Computed properties of Cd6TiO8 (Fm-3m)

This crystal was modelled from Mg6TiO8 (Fm-3m; itself a constructed crystal) by replacing Mg by Cd.

How was it computed?
VASP relaxed the cell in HSE06, with PBE PAW potentials (O, Ti_sv, Cd), a 520 eV cutoff, Gaussian smearing of 0.02 eV, 25% exact exchange screened at 0.2 1/Å, and energies, forces and stresses corrected to twice the k-points along each axis by r2SCAN's change. A copy was also relaxed with r2SCAN (VASP) and the machine-learned potential SevenNet-0.

Computing times, on virtual CPUs of a shared Intel Xeon server
Method | k-points | One run
HSE06 (VASP) | 3×3×3 | 13 min on 16 CPUs
r2SCAN (VASP) | 5×5×5 | 5.6 min on 2 CPUs
mBJ (VASP) | 5×5×5 | 18 min on 1 CPU
TM (VASP) | 5×5×5 | 2.8 min on 8 CPUs
B1WC (VASP) | 3×3×3 | 5.4 min on 16 CPUs
SevenNet-0 | n/a | under 1 s on 1 CPU
One run is the wall time to compute the 15-atom cell from scratch, at fixed geometry with those k-points, plus any analysis of its bands, orbitals and charges, which differs between methods. Semilocal runs correct the energies, forces and stresses of HSE06 (VASP) for a coarse k-mesh, and a single run's time leaves them out.

The HSE06 k-mesh is coarse, which can put its gap about 0.05 eV off.

Where are the atoms?
{"space_group": "Fm-3m (No. 225)", "abc_angstrom": [9.33, 9.33, 9.33], "angles": [90, 90, 90], "sites": [["O", "8c", 0.25, 0.25, 0.25], ["O", "24e", 0, 0, 0.2132], ["Cd", "24d", 0, 0.25, 0.25], ["Ti", "4a", 0, 0, 0]]}

What does the calculation predict?
Band gap (eV): HSE06 gives 1.63, r2SCAN gives 0.77
Formation energy (eV/atom): HSE06 gives −1.473, r2SCAN gives −1.650, SevenNet-0 gives −1.441
Volume per atom (Å³): HSE06 gives 13.54, r2SCAN gives 13.56, SevenNet-0 gives 13.98
Bulk modulus (GPa): SevenNet-0 gives 125
Harmonic-mean electron mass (m_e): r2SCAN gives 0.221

In HSE06 the gap is direct; the valence edge is mainly O p; the conduction edge is mainly Cd s and O s. LDA in the program GPAW disagrees on the band gap, giving 0.14 eV. Local-orbital WC in the program SIESTA disagrees on the band gap, giving 0.17 eV.

What is known of its stability?
At 0 K, SevenNet-0 finds no imaginary vibration at the zone centre.